Relaxed structures from a DFT study of HF adsorbed on chlorinated α-Al2O3(0001), with 5.1 terminal Cl and 5.1 bridging OH per nm²

They can include metastable forms and reference structures, such as a clean host or a free molecule. Learned potentials proposed many of the starting structures, and made any amorphous part.

A slab (Al56Cl14FH15O84), relaxed in r2SCAN+rVV10 with the first 49 atoms held:
170
Lattice="12.5758 0 0 -6.2879 10.891 0 0 0 29" pbc="T T F"
Cl 7.958 1.451 5
Cl 3.473 2.996 5
Cl -1.035 4.543 5
Cl 7.07 6.114 5
Cl 2.557 7.667 5
Cl -1.926 9.218 5
Cl 6.163 10.778 5.001
H 1.761 1.189 6.833
H 9.84 2.751 6.829
H 5.354 4.301 6.833
H 0.86 5.86 6.831
H -3.632 7.416 6.831
H 4.453 8.972 6.831
H -0.038 10.528 6.832
Al 7.937 1.525 7.087
Al 3.446 3.079 7.087
Al -1.046 4.635 7.087
Al 7.04 6.192 7.087
Al 2.547 7.748 7.087
Al -1.944 9.303 7.087
Al 6.141 10.86 7.087
O 1.212 1.088 7.631
O 9.296 2.645 7.631
O 4.805 4.2 7.631
O 0.312 5.756 7.629
O -4.177 7.312 7.631
O 3.905 8.868 7.629
O -0.585 10.424 7.63
O 10.987 0.624 7.8
O 3.785 1.535 7.829
O 6.496 2.179 7.801
O -0.706 3.09 7.828
O 2.005 3.735 7.8
O 7.378 4.646 7.828
O -2.487 5.291 7.801
O 2.886 6.202 7.827
O 5.598 6.847 7.8
O -1.605 7.758 7.828
O 1.106 8.403 7.801
O 6.479 9.314 7.828
O -3.385 9.959 7.801
O 1.988 10.87 7.827
Al 5.338 1.126 8.641
Al 0.847 2.682 8.64
Al 8.931 4.238 8.641
Al 4.44 5.794 8.639
Al -0.051 7.349 8.64
Al -4.543 8.906 8.641
Al 3.542 10.462 8.64
Al 2.735 0.522 8.989
Al 10.819 2.076 8.984
Al 6.327 3.632 8.987
Al 1.838 5.187 8.987
Al -2.654 6.744 8.986
Al 5.43 8.299 8.985
Al 0.937 9.856 8.985
O 4.306 0.08 9.882
O 6.745 0.546 9.912
O 9.609 0.964 9.921
O -0.182 1.635 9.878
O 2.258 2.105 9.919
O 5.117 2.519 9.927
O 7.902 3.189 9.877
O 10.342 3.657 9.913
O 0.63 4.075 9.926
O 3.408 4.745 9.882
O 5.847 5.214 9.911
O 8.713 5.632 9.921
O -1.08 6.3 9.881
O 1.356 6.769 9.912
O 4.219 7.187 9.921
O 7.004 7.858 9.878
O -3.134 8.326 9.913
O -0.272 8.744 9.922
O 2.51 9.414 9.877
O 4.949 9.88 9.908
O -4.763 10.3 9.924
Al 12.56 0.003 10.73
Al 8.07 1.558 10.734
Al 3.583 3.118 10.749
Al -0.909 4.669 10.738
Al 7.173 6.226 10.734
Al 2.681 7.783 10.734
Al -1.809 9.338 10.736
Al 5.403 1.032 11.247
Al 0.921 2.587 11.246
Al 9.004 4.141 11.242
Al 4.507 5.701 11.246
Al 0.019 7.249 11.246
Al -4.472 8.808 11.245
Al 3.609 10.363 11.241
O 7.467 4.736 12.047
O 8.358 0.069 12.056
O 11.224 0.485 12.058
O 1.092 0.957 12.107
O 3.867 1.629 12.074
O 6.733 2.043 12.068
O 9.172 2.51 12.1
O -0.618 3.18 12.06
O 2.239 3.601 12.093
O 4.678 4.066 12.099
O -2.246 5.154 12.068
O 0.194 5.619 12.114
O 2.963 6.292 12.055
O 5.837 6.714 12.066
O 8.277 7.178 12.1
O -1.52 7.847 12.057
O 1.34 8.269 12.067
O 3.779 8.736 12.096
O 6.563 9.398 12.057
O -3.148 9.824 12.07
O -0.711 10.292 12.103
Al 2.662 0.514 13.01
Al 10.744 2.065 12.991
Al 6.254 3.625 12.987
Al 1.768 5.184 13.024
Al -2.727 6.735 12.999
Al 5.349 8.289 13.006
Al 0.861 9.85 12.998
Al 8.14 1.464 13.336
Al -0.841 4.575 13.338
Al 7.251 6.132 13.331
Al 2.741 7.69 13.328
Al -1.743 9.242 13.334
Al 6.342 10.789 13.323
Al 3.65 3.039 13.361
O 9.693 1.047 14.149
O 4.288 7.278 14.132
O 6.983 0.413 14.183
O 2.496 1.976 14.215
O 5.207 2.607 14.158
O -1.996 3.518 14.18
O 0.706 4.16 14.187
O 6.092 5.068 14.151
O 8.8 5.712 14.15
O 1.587 6.644 14.188
O -2.901 8.19 14.177
O -0.191 8.833 14.153
O 5.185 9.747 14.178
O -4.686 10.386 14.152
O -0.327 1.492 14.32
O 7.781 3.053 14.358
O 3.313 4.636 14.387
O -1.21 6.166 14.356
O 6.881 7.705 14.381
O 2.38 9.282 14.352
O -2.11 10.831 14.36
Al 5.539 1.061 14.895
Al 1.024 2.597 14.877
Al 9.139 4.172 14.896
Al 4.683 5.76 14.89
Al 0.142 7.291 14.902
Al -4.344 8.842 14.897
Al 3.743 10.394 14.893
H 11.701 1.387 15.118
H 7.221 2.954 15.147
H 2.77 4.585 15.216
H -1.761 6.065 15.153
H 6.382 7.525 15.207
H 1.834 9.177 15.15
H -2.637 10.701 15.169
F 2.269 4.871 16.744
Cl 5.138 6.157 16.904
Cl 5.509 1.144 16.985
Cl 0.768 2.426 16.994
Cl 9.165 4.266 16.984
Cl 0.062 7.4 16.989
Cl -4.264 8.995 16.981
Cl 3.728 10.489 16.981
H 1.726 4.17 17.093

A slab (Al56Cl14FH15O84), relaxed in r2SCAN+rVV10 with the first 49 atoms held:
170
Lattice="12.5758 0 0 -6.2879 10.891 0 0 0 29" pbc="T T F"
Cl 7.958 1.451 5
Cl 3.473 2.996 5
Cl -1.035 4.543 5
Cl 7.07 6.114 5
Cl 2.557 7.667 5
Cl -1.926 9.218 5
Cl 6.163 10.778 5.001
H 1.761 1.189 6.833
H 9.84 2.751 6.829
H 5.354 4.301 6.833
H 0.86 5.86 6.831
H -3.632 7.416 6.831
H 4.453 8.972 6.831
H -0.038 10.528 6.832
Al 7.937 1.525 7.087
Al 3.446 3.079 7.087
Al -1.046 4.635 7.087
Al 7.04 6.192 7.087
Al 2.547 7.748 7.087
Al -1.944 9.303 7.087
Al 6.141 10.86 7.087
O 1.212 1.088 7.631
O 9.296 2.645 7.631
O 4.805 4.2 7.631
O 0.312 5.756 7.629
O -4.177 7.312 7.631
O 3.905 8.868 7.629
O -0.585 10.424 7.63
O 10.987 0.624 7.8
O 3.785 1.535 7.829
O 6.496 2.179 7.801
O -0.706 3.09 7.828
O 2.005 3.735 7.8
O 7.378 4.646 7.828
O -2.487 5.291 7.801
O 2.886 6.202 7.827
O 5.598 6.847 7.8
O -1.605 7.758 7.828
O 1.106 8.403 7.801
O 6.479 9.314 7.828
O -3.385 9.959 7.801
O 1.988 10.87 7.827
Al 5.338 1.126 8.641
Al 0.847 2.682 8.64
Al 8.931 4.238 8.641
Al 4.44 5.794 8.639
Al -0.051 7.349 8.64
Al -4.543 8.906 8.641
Al 3.542 10.462 8.64
Al 2.733 0.521 8.986
Al 10.819 2.078 8.987
Al 6.327 3.631 8.986
Al 1.836 5.187 8.987
Al -2.654 6.743 8.987
Al 5.43 8.299 8.986
Al 0.938 9.855 8.985
O 4.305 0.078 9.879
O 6.746 0.545 9.908
O 9.609 0.964 9.923
O -0.185 1.636 9.883
O 2.253 2.101 9.913
O 5.117 2.519 9.921
O 7.902 3.191 9.878
O 10.342 3.661 9.918
O 0.626 4.075 9.926
O 3.411 4.744 9.878
O 5.849 5.213 9.912
O 8.714 5.633 9.926
O -1.083 6.301 9.882
O 1.356 6.769 9.911
O 4.222 7.188 9.919
O 7.004 7.857 9.882
O -3.136 8.326 9.912
O -0.272 8.743 9.921
O 2.512 9.414 9.877
O 4.951 9.882 9.913
O -4.764 10.3 9.923
Al 12.562 0.005 10.736
Al 8.069 1.56 10.732
Al 3.579 3.114 10.737
Al -0.909 4.673 10.749
Al 7.174 6.224 10.738
Al 2.682 7.781 10.733
Al -1.81 9.338 10.731
Al 5.406 1.029 11.242
Al 0.912 2.588 11.248
Al 9.004 4.141 11.247
Al 4.513 5.694 11.243
Al 0.017 7.256 11.246
Al -4.474 8.805 11.243
Al 3.61 10.367 11.244
O 2.974 6.292 12.047
O 8.359 0.063 12.06
O 11.224 0.49 12.071
O 1.086 0.955 12.107
O 3.866 1.626 12.056
O 6.731 2.039 12.058
O 9.177 2.509 12.099
O -0.624 3.186 12.074
O 2.241 3.6 12.069
O 4.683 4.064 12.104
O 7.466 4.738 12.058
O -2.252 5.157 12.088
O 0.184 5.622 12.101
O 5.838 6.71 12.067
O 8.276 7.178 12.115
O -1.529 7.847 12.052
O 1.345 8.27 12.068
O 3.784 8.734 12.098
O 6.567 9.403 12.063
O -3.156 9.823 12.071
O -0.712 10.291 12.096
Al 2.659 0.517 13
Al 10.742 2.077 13.012
Al 6.259 3.616 13.005
Al 1.76 5.181 12.987
Al -2.724 6.733 13.011
Al 5.351 8.291 12.992
Al 0.86 9.847 13.011
Al 8.139 1.46 13.326
Al 3.65 3.021 13.339
Al 7.246 6.122 13.338
Al 2.756 7.687 13.329
Al -1.745 9.245 13.321
Al 6.333 10.803 13.334
Al -0.845 4.594 13.366
O 4.307 7.269 14.146
O -0.205 8.833 14.135
O 6.982 0.415 14.183
O 9.687 1.05 14.152
O 2.488 1.969 14.181
O 5.198 2.602 14.158
O -2.001 3.535 14.21
O 0.715 4.164 14.16
O 6.084 5.078 14.179
O 8.796 5.72 14.184
O 1.599 6.623 14.151
O -2.9 8.196 14.183
O 5.183 9.743 14.177
O -4.691 10.394 14.174
O 7.759 3.059 14.293
O -2.116 10.838 14.333
O -0.317 1.499 14.362
O 3.289 4.609 14.364
O -1.178 6.193 14.394
O 6.87 7.718 14.363
O 2.388 9.26 14.381
Al 5.536 1.058 14.897
Al 1.046 2.618 14.897
Al 9.115 4.163 14.918
Al 4.645 5.73 14.896
Al 0.193 7.315 14.897
Al -4.354 8.838 14.859
Al 3.739 10.397 14.898
H 7.264 2.946 15.125
H -2.649 10.739 15.14
H 11.721 1.38 15.166
H 2.725 4.51 15.15
H -1.758 6.181 15.195
H 6.308 7.607 15.151
H 1.894 9.073 15.21
F -2.266 6.595 16.73
H -2.915 7.272 16.886
Cl 0.682 7.728 16.902
Cl 5.427 1.063 16.984
Cl 1.039 2.688 16.987
Cl 8.787 3.9 16.973
Cl 4.688 5.864 16.982
Cl -4.281 8.811 16.985
Cl 3.838 10.529 16.982

A slab (Al56Cl14FH15O84), relaxed in r2SCAN+rVV10 with the first 49 atoms held:
170
Lattice="12.5758 0 0 -6.2879 10.891 0 0 0 29" pbc="T T F"
Cl 7.958 1.451 5
Cl 3.473 2.996 5
Cl -1.035 4.543 5
Cl 7.07 6.114 5
Cl 2.557 7.667 5
Cl -1.926 9.218 5
Cl 6.163 10.778 5.001
H 1.761 1.189 6.833
H 9.84 2.751 6.829
H 5.354 4.301 6.833
H 0.86 5.86 6.831
H -3.632 7.416 6.831
H 4.453 8.972 6.831
H -0.038 10.528 6.832
Al 7.937 1.525 7.087
Al 3.446 3.079 7.087
Al -1.046 4.635 7.087
Al 7.04 6.192 7.087
Al 2.547 7.748 7.087
Al -1.944 9.303 7.087
Al 6.141 10.86 7.087
O 1.212 1.088 7.631
O 9.296 2.645 7.631
O 4.805 4.2 7.631
O 0.312 5.756 7.629
O -4.177 7.312 7.631
O 3.905 8.868 7.629
O -0.585 10.424 7.63
O 10.987 0.624 7.8
O 3.785 1.535 7.829
O 6.496 2.179 7.801
O -0.706 3.09 7.828
O 2.005 3.735 7.8
O 7.378 4.646 7.828
O -2.487 5.291 7.801
O 2.886 6.202 7.827
O 5.598 6.847 7.8
O -1.605 7.758 7.828
O 1.106 8.403 7.801
O 6.479 9.314 7.828
O -3.385 9.959 7.801
O 1.988 10.87 7.827
Al 5.338 1.126 8.641
Al 0.847 2.682 8.64
Al 8.931 4.238 8.641
Al 4.44 5.794 8.639
Al -0.051 7.349 8.64
Al -4.543 8.906 8.641
Al 3.542 10.462 8.64
Al 2.734 0.52 8.986
Al 10.819 2.077 8.986
Al 6.327 3.632 8.986
Al 1.837 5.188 8.986
Al -2.655 6.744 8.987
Al 5.43 8.299 8.987
Al 0.938 9.855 8.985
O 4.305 0.079 9.878
O 6.745 0.545 9.907
O 9.609 0.965 9.922
O -0.185 1.635 9.882
O 2.253 2.102 9.913
O 5.116 2.519 9.922
O 7.902 3.192 9.878
O 10.343 3.661 9.917
O 0.626 4.074 9.925
O 3.409 4.745 9.879
O 5.849 5.213 9.913
O 8.714 5.632 9.927
O -1.083 6.302 9.88
O 1.356 6.769 9.911
O 4.222 7.188 9.92
O 7.004 7.856 9.882
O -3.136 8.325 9.912
O -0.272 8.742 9.923
O 2.512 9.414 9.878
O 4.95 9.882 9.912
O -4.763 10.3 9.923
Al 12.562 0.002 10.735
Al 8.068 1.561 10.73
Al 3.579 3.115 10.736
Al -0.91 4.676 10.739
Al 7.175 6.224 10.743
Al 2.682 7.782 10.735
Al -1.811 9.339 10.732
Al 5.404 1.029 11.241
Al 0.912 2.585 11.244
Al 9.004 4.145 11.249
Al 4.514 5.696 11.244
Al 0.016 7.256 11.247
Al -4.472 8.802 11.247
Al 3.611 10.365 11.245
O 8.358 0.064 12.057
O 11.224 0.49 12.07
O 1.087 0.959 12.11
O 3.863 1.624 12.061
O 6.729 2.039 12.056
O 9.175 2.511 12.097
O -0.624 3.18 12.073
O 2.239 3.597 12.072
O 4.682 4.064 12.102
O 7.465 4.739 12.06
O -2.248 5.157 12.089
O 0.192 5.619 12.093
O 2.976 6.294 12.05
O 5.837 6.711 12.069
O 8.278 7.176 12.117
O -1.528 7.841 12.06
O 1.346 8.269 12.068
O 3.785 8.734 12.101
O 6.564 9.403 12.056
O -3.153 9.822 12.067
O -0.713 10.291 12.091
Al 2.66 0.509 13.004
Al 10.736 2.075 13.007
Al 6.258 3.619 13.004
Al 1.765 5.185 12.987
Al -2.727 6.736 13.04
Al 5.356 8.29 12.998
Al 0.856 9.849 13.002
Al 8.134 1.46 13.323
Al 3.651 3.019 13.336
Al -0.844 4.589 13.339
Al 7.247 6.129 13.345
Al 2.758 7.691 13.335
Al -1.75 9.244 13.322
Al 6.338 10.795 13.33
O 9.684 1.053 14.149
O -0.203 8.836 14.122
O 6.98 0.414 14.18
O 2.493 1.97 14.2
O 5.197 2.603 14.157
O -2 3.54 14.215
O 0.711 4.166 14.158
O 6.083 5.08 14.183
O 8.794 5.718 14.185
O 1.601 6.627 14.162
O 4.308 7.272 14.154
O -2.901 8.202 14.19
O 5.181 9.746 14.175
O -4.687 10.389 14.157
O 7.755 3.055 14.289
O 3.283 4.612 14.344
O -2.115 10.837 14.338
O -0.319 1.491 14.367
O -1.163 6.18 14.383
O 6.876 7.725 14.361
O 2.388 9.265 14.386
Al 5.536 1.059 14.897
Al 1.035 2.614 14.864
Al 9.105 4.163 14.917
Al 4.641 5.728 14.896
Al 0.189 7.327 14.893
Al -4.345 8.848 14.902
Al 3.74 10.401 14.896
H 7.26 2.953 15.123
H 2.731 4.52 15.138
H 11.714 1.362 15.165
H -1.533 5.888 15.24
H 6.322 7.623 15.155
H 1.879 9.094 15.208
H -2.635 10.715 15.151
F -1.03 5.066 16.77
H -0.433 4.344 16.911
Cl 0.585 7.785 16.906
Cl 5.435 1.083 16.984
Cl 0.934 2.765 16.984
Cl 8.668 3.981 16.962
Cl 4.581 5.789 16.985
Cl -4.358 8.949 16.991
Cl 3.856 10.574 16.977

A slab (Al56Cl14FH15O84), relaxed in r2SCAN+rVV10 with the first 49 atoms held:
170
Lattice="12.5758 0 0 -6.2879 10.891 0 0 0 29" pbc="T T F"
Cl 7.958 1.451 5
Cl 3.473 2.996 5
Cl -1.035 4.543 5
Cl 7.07 6.114 5
Cl 2.557 7.667 5
Cl -1.926 9.218 5
Cl 6.163 10.778 5.001
H 1.761 1.189 6.833
H 9.84 2.751 6.829
H 5.354 4.301 6.833
H 0.86 5.86 6.831
H -3.632 7.416 6.831
H 4.453 8.972 6.831
H -0.038 10.528 6.832
Al 7.937 1.525 7.087
Al 3.446 3.079 7.087
Al -1.046 4.635 7.087
Al 7.04 6.192 7.087
Al 2.547 7.748 7.087
Al -1.944 9.303 7.087
Al 6.141 10.86 7.087
O 1.212 1.088 7.631
O 9.296 2.645 7.631
O 4.805 4.2 7.631
O 0.312 5.756 7.629
O -4.177 7.312 7.631
O 3.905 8.868 7.629
O -0.585 10.424 7.63
O 10.987 0.624 7.8
O 3.785 1.535 7.829
O 6.496 2.179 7.801
O -0.706 3.09 7.828
O 2.005 3.735 7.8
O 7.378 4.646 7.828
O -2.487 5.291 7.801
O 2.886 6.202 7.827
O 5.598 6.847 7.8
O -1.605 7.758 7.828
O 1.106 8.403 7.801
O 6.479 9.314 7.828
O -3.385 9.959 7.801
O 1.988 10.87 7.827
Al 5.338 1.126 8.641
Al 0.847 2.682 8.64
Al 8.931 4.238 8.641
Al 4.44 5.794 8.639
Al -0.051 7.349 8.64
Al -4.543 8.906 8.641
Al 3.542 10.462 8.64
Al 2.736 0.519 8.989
Al 10.818 2.079 8.985
Al 6.328 3.63 8.983
Al 1.834 5.188 8.984
Al -2.655 6.746 8.988
Al 5.43 8.3 8.984
Al 0.937 9.855 8.989
O 4.307 0.08 9.877
O 6.748 0.545 9.909
O 9.617 0.962 9.93
O -0.191 1.634 9.886
O 2.25 2.104 9.908
O 5.118 2.518 9.921
O 7.904 3.187 9.875
O 10.342 3.659 9.915
O 0.624 4.078 9.922
O 3.407 4.746 9.877
O 5.846 5.209 9.897
O 8.713 5.627 9.915
O -1.083 6.305 9.881
O 1.355 6.769 9.912
O 4.216 7.194 9.92
O 6.998 7.863 9.88
O -3.135 8.329 9.912
O -0.271 8.742 9.927
O 2.518 9.411 9.886
O 4.953 9.885 9.921
O -4.766 10.297 9.928
Al 12.568 0.008 10.732
Al 8.071 1.559 10.73
Al 3.578 3.109 10.735
Al -0.912 4.678 10.741
Al 7.177 6.222 10.719
Al 2.676 7.775 10.734
Al -1.813 9.343 10.749
Al 5.401 1.03 11.245
Al 0.918 2.593 11.247
Al 9.008 4.144 11.247
Al 4.503 5.681 11.225
Al 0.01 7.263 11.25
Al -4.469 8.808 11.261
Al 3.614 10.364 11.251
O 5.831 6.679 12.024
O 8.365 0.068 12.057
O 11.224 0.467 12.122
O 1.093 0.961 12.096
O 3.861 1.629 12.054
O 6.735 2.045 12.062
O 9.178 2.51 12.101
O -0.622 3.187 12.061
O 2.239 3.613 12.063
O 4.679 4.067 12.088
O 7.464 4.721 12.052
O -2.248 5.164 12.075
O 0.19 5.634 12.104
O 2.982 6.309 12.054
O 8.275 7.155 12.062
O -1.528 7.854 12.071
O 1.359 8.278 12.067
O 6.543 9.406 12.085
O -3.155 9.831 12.072
O -0.714 10.288 12.086
O 3.821 8.762 12.153
Al 10.746 2.089 13.009
Al 6.246 3.626 13
Al 1.764 5.194 13
Al -2.751 6.763 13.02
Al 5.408 8.203 12.951
Al 0.839 9.853 12.986
Al 2.679 0.513 13.052
Al 8.127 1.476 13.32
Al 3.643 3.032 13.326
Al -0.848 4.596 13.342
Al 7.265 6.116 13.317
Al 2.768 7.702 13.341
Al -6.208 10.844 13.316
Al -1.773 9.248 13.364
O 5.192 2.612 14.127
O -0.196 8.828 14.146
O 6.988 0.406 14.162
O 9.679 1.07 14.159
O 2.487 1.999 14.185
O -2 3.532 14.186
O 0.708 4.184 14.158
O 6.087 5.086 14.168
O 8.797 5.705 14.153
O 1.602 6.651 14.171
O 4.329 7.297 14.157
O 6.895 7.709 14.211
O -2.978 8.209 14.18
O -4.706 10.419 14.156
O -0.317 1.529 14.343
O 3.288 4.636 14.335
O -2.086 10.849 14.348
O 7.771 3.044 14.372
O -1.21 6.182 14.38
O 2.388 9.272 14.396
O 5.212 9.815 14.39
Al 5.546 1.077 14.882
Al 1.048 2.642 14.905
Al 9.128 4.17 14.906
Al 4.657 5.741 14.899
Al 0.159 7.296 14.9
Al 3.617 10.472 14.984
H 2.751 4.533 15.14
H 6.435 7.575 15.058
Al -4.334 8.974 15.107
H 11.727 1.428 15.151
H 7.247 2.885 15.183
H -1.759 6.064 15.174
H 1.819 9.117 15.174
H 5.754 9.51 15.206
H -2.495 10.551 15.243
F 6.796 9.016 16.154
Cl -3.059 9.639 16.781
Cl 5.858 1.401 16.928
Cl 0.958 2.689 16.989
Cl 9.166 4.291 16.991
Cl 4.583 5.779 16.982
Cl 0.295 7.429 16.98
Cl 3.67 10.534 17.055
